Relaxed structures: amorphous Si79Sr14Ba7 oxynitride with 77% N

A learned potential made each cell by melting and quenching, and DFT then relaxed it at 0 K.

A cell of the glass, with its volume free (Ba3N44O13Si35Sr6), relaxed in r2SCAN+rVV10:
101
Lattice="10.9033 0 0 0 10.9033 0 0 0 10.9033" pbc="T T T"
Si 9.439 6.058 0.098
Ba 6.731 7.572 0.133
N 0.625 9.018 0.172
O 4.332 4.059 0.277
N 1.541 6.69 0.269
Si 1.512 10.532 0.302
Si 0.105 2.566 0.501
N 9.3 2.773 0.722
O 6.87 3.252 0.705
Si 6.548 1.324 0.818
Si 4.572 10.059 0.839
N 4.88 0.926 0.851
N 0.653 0.995 1.12
N 1.092 3.942 1.114
N 8.301 5.422 1.249
O 9.953 7.146 1.19
N 2.881 10.102 1.321
Si 0.565 7.69 1.358
Si 5.344 4.166 1.543
Si 8.328 3.769 1.659
Sr 3.523 7.117 1.929
N 5.434 9.083 1.857
N 5.479 5.646 2.21
O 7.268 1.068 2.254
Si 4.212 1.674 2.407
N 2.701 2.394 2.601
N 7.898 8.027 2.635
Si 1.269 1.391 2.729
N 5.374 2.874 2.659
Si 1.638 3.796 2.774
Si 8.463 6.463 2.805
N 0.852 7.676 2.975
Si 6.391 8.621 3.142
Si 2.849 10.211 3.091
Ba 9.647 10.073 3.198
O 0.419 2.703 3.3
N 8.106 3.313 3.28
N 4.224 0.354 3.504
Si 6.785 2.211 3.46
N 9.864 5.636 3.498
N 1.432 0.027 3.645
N 1.941 5.163 3.812
O 3.17 8.79 3.758
Si 5.735 5.875 3.92
Si 0.504 6.331 3.974
N 7.449 5.767 4.112
O 6.818 9.922 4.081
N 5.442 7.581 4.21
Si 8.696 4.597 4.342
Si 5.565 0.007 4.594
N 6.357 1.477 4.878
N 4.745 5.082 5.018
Si 4.087 8.3 5.051
Si 3.147 5.476 5.303
N 4.717 9.8 5.646
O 9.69 10.097 5.609
N 0.326 6.54 5.725
Sr 2.619 0.946 5.817
N 9.118 4.133 5.841
N 2.951 7.202 5.865
Sr 7.682 8.593 6.297
O 2.562 4.629 6.553
Si 10.067 5.36 6.582
Ba 8.369 1.606 6.675
Si 1.377 7.575 6.711
N 1.327 9.383 6.928
Si 10.558 10.019 7.002
Sr 6.656 5.092 7.139
N 8.925 6.394 7.32
O 6.569 10.704 7.338
Si 5.166 9.897 7.35
N 10.693 0.673 7.66
N 0.126 4.338 7.653
Si 1.821 4.004 7.85
N 2.157 2.344 7.866
N 5.391 8.277 7.914
N 3.787 10.749 7.889
N 9.527 9.078 8.023
Si 9.737 7.441 8.342
Si 2.401 9.931 8.314
N 0.589 7.215 8.396
Si 0.941 1.444 8.615
O 4.981 4.201 8.663
N 8.454 3.481 8.913
Si 10.123 3.859 9.004
N 2.742 8.479 9.14
Sr 4.308 1.854 9.201
Si 4.39 8.049 9.244
N 2.372 4.704 9.41
N 1.654 0.103 9.554
N 0.081 2.466 9.708
Si 4.089 5.01 9.742
O 8.984 7.158 9.849
Si 1.377 7.788 9.815
Sr 9.535 10.543 9.873
N 4.496 6.595 10.115
N 10.491 5.046 10.204
N 7.398 1.092 10.304
Si 8.164 2.592 10.271
O 4.856 9.378 10.287
Si 1.253 5.052 10.687

A cell of the glass, with its volume free (Ba3N44O13Si35Sr6), relaxed in r2SCAN+rVV10:
101
Lattice="11.018 0 0 0 11.018 0 0 0 11.018" pbc="T T T"
N 9.02 7.596 0.037
Si 9.817 6.186 0.419
N 2.214 7.123 0.496
N 6.182 3.302 0.627
N 8.99 4.665 0.653
O 6.61 6.003 0.679
Si 3.753 0.415 0.785
Si 10.232 1.013 0.837
N 2.779 9.979 0.895
N 3.179 2.044 1.142
Si 10.054 3.347 1.123
N 0.228 8.877 1.123
Si 7.303 4.643 1.152
N 0.766 0.762 1.556
Ba 4.114 5.625 1.646
Si 1.245 10.159 1.642
Si 4.881 2.443 1.701
N 0.693 3.756 1.714
Si 1 7.381 1.729
N 5.163 0.679 1.882
N 10.749 6.243 1.864
Ba 7.06 8.391 1.876
Si 1.647 2.254 1.982
N 9.368 2.015 2.161
O 7.42 4.64 2.806
Si 0.643 5.13 2.903
N 4.903 3.402 3
N 1.765 6.609 3.15
O 4.908 7.461 3.082
O 1.243 9.623 3.21
N 8.137 10.89 3.391
Si 4.849 0.178 3.517
O 1.825 2.263 3.599
O 3.247 10.999 3.589
Si 8.736 1.417 3.72
Si 6.323 3.814 3.731
N 5.612 9.797 4.107
N 7.442 2.525 4.355
N 0.483 4.471 4.442
Si 4.758 8.298 4.435
Sr 10.194 9.439 4.493
Si 2.224 10.106 4.456
Si 7.272 10.099 4.606
O 5.127 1.253 4.675
Si 1.748 7.409 4.686
Si 1.578 3.249 4.891
N 3.047 8.6 4.854
N 7.962 8.591 4.915
N 5.69 4.824 4.957
N 9.723 1.175 5.327
Sr 8.978 4.412 5.352
Si 6.434 1.665 5.511
N 3.158 3.321 5.657
N 0.482 7.583 5.667
N 1.267 10.689 5.667
N 5.463 7.623 5.844
Si 4.669 3.914 6.004
N 7.21 0.208 6.091
Si 0.246 0.903 6.179
Si 5.812 5.986 6.21
Si 7.195 7.872 6.236
N 1.013 2.419 6.341
N 5.825 2.776 6.632
N 7.466 6.196 6.648
Si 8.892 1.18 7.016
Si 2.6 2.468 7.082
N 4.554 5.2 7.193
N 8.47 2.809 7.389
Sr 2.793 9.551 7.491
Ba 9.942 7.216 7.695
N 7.487 8.707 7.66
Si 7.042 10.306 7.671
N 10.507 0.722 7.755
N 3.288 1.132 7.773
Si 6.898 3.047 7.976
O 2.465 3.671 8.235
N 5.445 10.472 8.249
N 8.216 0.262 8.447
Si 3.509 4.93 8.57
Si 4.657 0.968 8.72
Sr 10.907 3.198 8.695
O 2.331 6.085 8.777
Si 9.759 10.727 9.015
N 5.835 2.199 9.118
O 6.899 4.353 9.052
N 10.346 9.176 9.153
Sr 6.594 6.93 9.42
O 1.829 8.438 9.544
Si 5.31 9.819 9.893
Si 5.647 3.685 10.018
N 4.339 4.699 9.992
Si 1.533 6.83 9.954
O 0.051 6.082 10.12
N 4.449 8.396 10.129
N 4.426 0.259 10.292
O 6.721 9.675 10.647
N 10.23 2.328 10.802
Si 2.965 8.607 10.83
Si 10.014 8.988 10.825
Sr 7.318 0.956 11.001
N 9.6 10.724 10.952

A cell of the glass, with its volume free (Ba3N44O13Si35Sr6), relaxed in r2SCAN+rVV10:
101
Lattice="10.9993 0 0 0 10.9993 0 0 0 10.9993" pbc="T T T"
N 2.079 1.492 0.087
Si 5.168 8.176 0.067
O 3.586 7.177 0.241
Si 9.11 10.6 0.225
Si 7.119 1.081 0.496
N 3.394 4.136 0.51
N 9.601 5.07 0.537
N 1.304 6.054 0.589
Si 9.327 6.724 0.704
Si 0.201 4.745 0.826
Si 0.925 7.677 0.861
Si 2.945 5.691 0.994
Si 6.423 6.727 1.239
O 6.582 2.35 1.308
N 10.305 8.069 1.292
N 7.797 10.73 1.43
N 7.989 6.94 1.703
N 5.713 8.437 1.692
O 5.663 5.522 1.935
Ba 2.813 10.674 1.99
Si 6.75 9.699 2.328
Sr 9.087 2.544 2.419
N 0.305 4.283 2.511
N 1.418 8.112 2.517
Sr 4.788 3.526 2.738
N 2.929 5.765 2.757
O 5.63 10.777 2.948
Si 10.744 8.295 3.022
Si 8.222 7.307 3.339
Si 1.78 4.543 3.423
N 7.779 8.983 3.536
N 9.846 6.942 3.646
Si 2.054 6.997 3.707
Si 10.389 5.304 3.78
N 1.495 0.623 4.216
N 9.354 0.661 4.162
N 9.084 4.307 4.24
O 7.252 6.344 4.228
N 10.518 9.466 4.228
N 2.509 3.361 4.271
Sr 5.032 7.37 4.302
N 0.995 5.756 4.455
Si 8.812 10.023 4.513
Si 10.942 0.147 4.64
Si 5.476 0.186 4.583
N 4.205 1.425 4.676
O 2.781 7.953 4.738
Si 2.501 1.81 4.905
Si 7.778 5.004 5.095
N 6.661 1.228 5.196
N 6.257 4 5.304
N 5.285 9.762 5.416
Si 5.506 2.364 5.563
Sr 8.622 2.31 6.095
N 4.047 5.73 6.149
N 8.287 9.707 6.18
N 10.782 0.318 6.477
Sr 1.917 4.628 6.54
Ba 2.622 9.84 6.525
Si 5.193 4.577 6.616
N 8.25 5.492 6.624
Si 6.455 9.345 6.566
N 2.14 1.871 6.705
N 6.035 7.651 6.699
O 10.83 3.211 6.844
N 4.705 2.955 7.003
Si 0.47 1.771 7.271
Si 9.527 10.373 7.268
Si 7.133 6.49 7.367
Si 4.605 6.784 7.397
Si 3.47 2.052 7.855
N 5.806 5.514 7.968
N 6.199 9.981 8.145
N 8.611 0.51 8.233
N 3.348 7.489 8.286
O 8.005 7.46 8.313
N 10.266 9.106 8.343
N 3.904 0.569 8.374
Sr 9.852 4.929 8.662
O 8.445 3.122 8.861
N 10.965 1.727 8.977
O 2.89 3.152 9
O 1.458 10.625 9.015
Si 7.379 10.673 9.107
Si 8.97 8.315 9.209
Si 4.961 10.663 9.206
Si 9.234 1.783 9.262
Si 0.412 9.514 9.596
Si 3.057 8.1 9.792
N 6.233 0.514 10.134
Si 0.901 0.812 10.118
O 9.612 7.143 10.109
N 8.259 9.553 10.111
Ba 5.984 4.133 10.199
N 4.258 9.353 10.222
N 1.462 8.412 10.376
Si 2.352 3.108 10.614
N 6.145 6.915 10.586
O 0.803 3.753 10.656
N 8.774 1.304 10.864
N 10.813 10.566 10.874

A cell of the glass, with its volume free (Ba3N42O13Si33Sr7), relaxed in r2SCAN+rVV10:
98
Lattice="10.8403 0 0 0 10.8403 0 0 0 10.8403" pbc="T T T"
N 6.939 0.828 0.039
N 9.314 4.642 0.366
N 0.585 0.041 0.514
O 4.572 5.429 0.587
Si 7.587 4.824 0.7
Si 2.264 0.576 0.944
O 8.901 9.955 1.038
N 9.091 1.739 1.073
O 1.14 4.993 1.212
N 4.891 7.976 1.267
N 3.456 10.272 1.279
Si 10.002 0.356 1.429
N 7.089 3.364 1.514
Sr 3.013 3.57 1.466
Si 7.418 1.675 1.558
Si 5.224 6.444 1.804
N 6.839 5.755 2.045
Si 3.561 8.757 2.011
N 2.086 7.902 2.084
N 2.132 1.413 2.454
Si 6.597 4.184 2.924
N 6.855 1.047 2.989
N 10.304 0.376 3.058
O 4.996 3.747 3.17
Ba 7.766 8.595 3.254
Si 1.16 0.494 3.459
Sr 0.399 5.228 3.476
N 4.518 6.265 3.475
Si 1.224 8.218 3.501
Sr 4.433 0.443 3.571
N 9.932 3.197 3.583
O 4.173 8.879 3.683
N 10.452 7.759 3.812
O 2.624 4.232 4.042
N 1.588 9.816 4.056
Si 10.04 1.632 4.19
Si 4.127 4.755 4.172
N 7.196 4.029 4.517
Si 3.864 7.499 4.52
Si 7.192 1.013 4.672
Si 8.844 3.544 4.831
N 2.152 7.211 4.757
O 7.148 10.288 5.02
N 0.71 1.14 5.098
N 8.649 1.751 5.244
Si 9.999 8.018 5.476
Si 0.863 10.225 5.607
N 5.871 1.857 5.68
N 4.741 4.64 5.816
Si 6.156 3.601 5.883
N 8.481 7.279 5.886
Sr 2.518 2.7 6.027
N 9.565 4.38 6.056
N 10.215 9.597 6.064
N 4.352 7.504 6.206
Si 1.603 6.663 6.256
Si 9.295 5.926 6.584
N 0.007 6.813 6.553
N 2.144 9.717 6.643
N 5.052 10.159 6.89
Si 4.273 5.918 6.981
Si 3.813 9.059 7.04
Si 5.272 0.964 7.139
Sr 7.668 9.423 7.144
N 2.541 5.646 7.213
O 6.847 3.946 7.34
Sr 9.855 1.879 7.454
N 4.001 1.804 7.819
N 1.393 3.124 8.077
O 6.59 1.027 8.234
O 8.697 5.635 8.16
Si 1.828 9.691 8.322
O 5.018 5.838 8.424
Si 1.902 4.668 8.579
N 1.094 0.459 8.688
Si 7.665 4.471 8.677
N 3.197 8.732 8.652
Si 3.872 2.558 9.3
O 0.61 8.974 9.29
N 9.299 10.838 9.347
Si 1.357 2.044 9.381
N 8.229 2.928 9.369
N 3.349 4.24 9.496
N 0.764 5.573 9.477
Si 6.763 1.969 9.584
Si 5.06 4.804 9.848
Si 0.028 10.501 9.753
N 5.428 3.004 9.892
Ba 9.456 7.344 9.866
O 7.409 9.053 9.853
N 6.84 5.204 10.029
Ba 4.998 9.86 10.072
N 2.746 1.706 10.444
N 0.175 2.888 10.374
Si 8.106 10.388 10.439
Sr 2.522 7.03 10.592
Si 9.368 2.9 10.732
Si 0.235 4.625 10.774

A cell of the glass, with its volume free (Ba3N44O13Si35Sr6), relaxed in r2SCAN+rVV10:
101
Lattice="10.9393 0 0 0 10.9393 0 0 0 10.9393" pbc="T T T"
Si 4.667 9.775 0.124
Si 4.167 4.293 0.233
N 4.883 5.865 0.239
Si 1.468 3.457 0.421
Si 10.199 8.515 0.598
N 2.576 2.036 0.693
Sr 8.869 2.493 0.652
O 6.164 9.833 0.7
N 6.927 4.026 0.831
N 10.323 6.753 0.89
N 2.117 6.785 1.13
Si 8.57 6.891 1.106
N 3.644 8.802 1.084
Si 2.015 8.422 1.189
N 0.631 9.308 1.3
Si 4.164 7.002 1.429
N 8.58 8.648 1.459
N 4.413 3.494 1.848
Si 0.694 6.038 1.848
Si 6.864 8.965 1.91
N 0.997 4.28 1.961
N 5.888 7.542 2.116
Si 3.388 2.165 2.228
Si 6.123 3.597 2.232
O 8.272 6.297 2.528
N 6.662 2.004 2.812
N 8.845 3.616 2.793
N 3.841 6.315 3.024
N 4.053 0.812 3.18
O 9.231 0.977 3.324
Si 8.16 4.971 3.41
Si 5.531 6.483 3.448
Sr 10.271 9.791 3.383
N 6.558 9.988 3.357
Si 5.783 0.711 3.51
N 2.202 2.349 3.456
N 0.647 6.574 3.508
Si 8.289 2.275 3.611
N 6.35 4.894 3.566
Si 1.219 3.707 3.754
Si 2.384 6.383 4.091
Si 2.548 0.908 4.317
O 1.309 10.844 4.468
O 8.994 5.574 4.687
N 2.222 4.82 4.816
Si 6.262 9.109 4.803
Si 10.323 6.596 4.854
N 5.62 7.481 4.9
N 0.204 3.376 5.085
N 2.673 7.642 5.139
N 9.694 8.153 5.081
N 5.828 1.055 5.245
N 8.092 2.612 5.248
O 4.622 9.705 5.257
Sr 4.391 3.738 5.393
Si 4.14 8.056 5.647
Sr 10.186 1.22 5.7
N 3.13 1.098 6.035
Si 4.633 0.279 6.115
Si 0.91 4.58 6.082
Si 6.921 2.013 6.238
N 7.21 9.325 6.173
N 0.074 6.026 6.32
Si 8.778 8.483 6.47
Sr 8.277 4.672 6.729
Ba 1.001 8.552 6.91
N 6.149 3.162 7.171
O 4.166 8.22 7.304
N 7.648 0.924 7.389
O 8.351 7.141 7.35
N 9.605 9.682 7.371
Si 6.915 10.34 7.529
Si 2.339 0.982 7.642
N 5.211 10.694 7.626
O 0.709 1.396 7.747
N 1.196 4.06 7.813
N 3.998 4.619 7.87
N 9.474 2.94 8.143
Si 4.036 9.61 8.247
N 2.54 10.333 8.218
Si 8.743 1.503 8.5
Si 5.372 3.832 8.501
Si 0.181 2.873 8.585
Sr 6.282 7.304 8.609
Si 2.706 3.951 8.679
N 2.898 2.098 8.795
O 7.424 9.551 8.885
Si 9.142 9.8 9
O 6.49 4.913 9.148
Ba 10.17 6.119 9.135
O 4.634 8.968 9.625
N 9.217 0.473 9.688
N 10.13 8.781 9.899
N 4.901 3.089 10.081
Ba 0.893 0.198 10.347
Si 3.737 1.845 10.258
N 0.232 2.946 10.301
N 2.566 4.404 10.414
O 4.217 0.328 10.636
N 7.759 6.521 10.644
Si 6.596 5.328 10.822

A cell of the glass, with its volume free (Ba3N44O13Si35Sr6), relaxed in r2SCAN+rVV10:
101
Lattice="10.9253 0 0 0 10.9253 0 0 0 10.9253" pbc="T T T"
N 3.258 5.327 0.007
N 0.56 0.21 0.062
Si 3.902 2.087 0.251
Sr 8.846 4.979 0.301
N 0.335 3.939 0.416
Ba 10.593 8.403 0.406
N 6.114 5.565 0.727
Si 7.839 0.426 0.911
Si 5.696 7.151 0.962
Si 4.967 0.417 1.543
Si 2.847 6.127 1.456
N 4.03 7.412 1.459
Si 0.049 0.446 1.654
N 1.339 6.788 1.737
N 9.22 0.747 1.859
N 3.958 1.734 1.923
N 6.551 0.589 1.969
Si 0.16 3.594 2.032
O 4.307 9.979 2.229
N 6.342 7.993 2.303
N 9.284 3.562 2.495
O 3.312 4.891 2.487
N 8.636 6.162 2.503
N 0.38 1.965 2.627
Si 4.671 8.434 2.659
N 0.33 10.066 2.682
Sr 5.766 3.558 2.816
Si 9.537 1.945 3.026
O 8.697 8.78 2.958
Si 7.736 7.413 3.124
Si 0.935 6.671 3.374
Si 9.358 5.01 3.455
N 0.226 4.928 3.592
Si 10.217 9.146 3.627
Sr 7.088 10.332 3.982
Sr 2.34 1.156 4.063
Si 3.263 5.108 4.136
N 10.853 7.718 4.17
N 4.458 8.078 4.234
O 2.301 6.449 4.303
N 4.881 5.205 4.592
N 9.006 1.764 4.664
N 7.084 7.022 4.727
N 2.456 3.865 4.919
O 9.466 9.984 4.926
Si 5.354 6.741 4.975
N 8.769 4.753 5.067
Si 0.935 4.426 5.314
Si 9.287 3.185 5.685
Si 9.236 0.401 5.825
O 6.001 2.407 5.765
Si 4.227 8.737 5.778
O 5.738 9.509 5.839
Si 7.996 6.133 5.86
N 0.022 3.174 6.053
N 2.99 9.752 6.117
O 0.748 5.678 6.463
O 4.759 7.289 6.47
N 7.587 0.304 6.568
N 2.233 1.487 6.611
Ba 0.669 8.675 6.623
O 8.946 7.214 6.69
N 10.448 0.569 6.918
Si 6.961 1.911 6.927
Ba 4.056 3.483 6.989
Si 0.652 1.857 7.099
N 8.4 2.848 7.129
Si 6.164 10.351 7.112
N 7.132 5.411 7.172
Si 2.973 0.1 7.288
N 4.699 0.342 7.588
Si 8.231 4.284 7.973
Si 0.366 5.693 8.101
N 9.636 5.122 8.345
Si 9.178 6.873 8.305
N 6.444 1.796 8.641
Si 6.495 5.865 8.722
N 10.763 7.271 8.743
N 6.364 9.862 8.722
N 2.195 10.69 8.782
N 0.493 2.231 8.861
N 1.681 4.857 8.877
N 4.84 5.55 9.042
O 2.706 7.424 8.987
Si 5.443 0.419 9.127
Sr 9.281 0.803 9.101
N 7.699 7.255 9.225
Si 3.035 5.929 9.339
N 7.276 4.299 9.396
Si 1.474 0.95 9.739
Si 1.234 3.483 9.948
Si 7.118 8.883 9.899
Si 6.657 2.806 9.981
N 2.499 2.323 10.295
Sr 3.264 9.157 10.439
O 5.784 8.242 10.643
N 4.708 0.518 10.67
Si 4.9 4.89 10.698
N 5.179 3.202 10.763
N 8.083 9.973 10.802
O 7.759 1.956 10.891
